Relaxed point defects in Mo5Ti15N19 (P4/m)

Each is one defect in a periodic cell, named by the atoms that it adds and removes. Nearby atoms may have rearranged, and its site needn't be the most stable one. Unless it was free, the lattice is the bulk crystal's, which may come from another functional.

One N vacancy (Mo10N37Ti30, net moment 0.9 μB), relaxed in r2SCAN:
77
Lattice="0 0 8.4641 6.7111 -6.7111 0 6.7111 6.7111 0" pbc="T T T"
Mo 6.153 -4.822 0
Mo 9.847 -3.426 0
Mo 3.348 -3.313 0
N 5.422 -2.765 0
Mo 7.436 -2.008 0
N 9.507 -1.312 0
N 2.738 -1.232 0
Mo 4.89 -0.623 0
Mo 11.605 -0.622 0
Mo 8.539 0.619 0
Mo 1.894 0.747 0
N 3.991 1.324 0
N 10.684 1.33 0
Mo 6.078 1.825 0
N 7.991 2.753 0
N 5.327 3.956 0
Mo 7.314 4.908 0
Ti 5.358 -2.658 2.05
Ti 9.364 -1.362 2.047
Ti 6.721 -6.697 2.056
N 6.044 -4.69 2.146
Ti 8.05 -4.032 2.071
Ti 2.664 -1.378 2.058
N 11.412 -0.664 2.15
Ti 6.716 -0.014 2.069
Ti 4.048 1.348 2.073
Ti 10.754 1.336 2.075
N 6.049 2.011 2.148
Ti 8.071 2.645 2.067
N 3.359 3.355 2.145
Ti 5.389 4.068 2.056
N 7.387 4.696 2.144
N 3.363 -3.363 2.164
N 7.374 -2.027 2.165
N 4.692 -0.669 2.151
N 8.727 0.649 2.151
N 2.018 0.671 2.158
Ti 6.041 -4.695 4.232
N 8.059 -4.032 4.232
N 5.368 -2.691 4.232
Ti 7.39 -2.024 4.232
N 2.69 -1.34 4.232
N 9.403 -1.346 4.232
Ti 4.7 -0.674 4.232
Ti 11.412 -0.684 4.232
N 0.001 -0.001 4.232
N 6.71 -0.001 4.232
Ti 2.018 0.675 4.232
Ti 8.723 0.671 4.232
N 4.025 1.339 4.232
N 10.736 1.336 4.232
Ti 6.035 2.022 4.232
N 8.052 2.686 4.232
Ti 10.064 3.349 4.232
Ti 3.357 3.354 4.232
N 5.368 4.019 4.232
Ti 7.384 4.693 4.232
N 6.044 -4.69 6.318
N 3.363 -3.363 6.3
N 7.374 -2.027 6.299
N 4.692 -0.669 6.313
N 11.412 -0.664 6.314
N 8.727 0.649 6.313
N 2.018 0.671 6.306
N 6.049 2.011 6.316
N 3.359 3.355 6.32
N 7.387 4.696 6.32
Ti 6.721 -6.697 6.408
Ti 8.05 -4.032 6.393
Ti 5.358 -2.658 6.414
Ti 2.664 -1.378 6.406
Ti 9.364 -1.362 6.417
Ti 6.716 -0.014 6.395
Ti 4.048 1.348 6.392
Ti 10.754 1.336 6.389
Ti 8.071 2.645 6.397
Ti 5.389 4.068 6.408
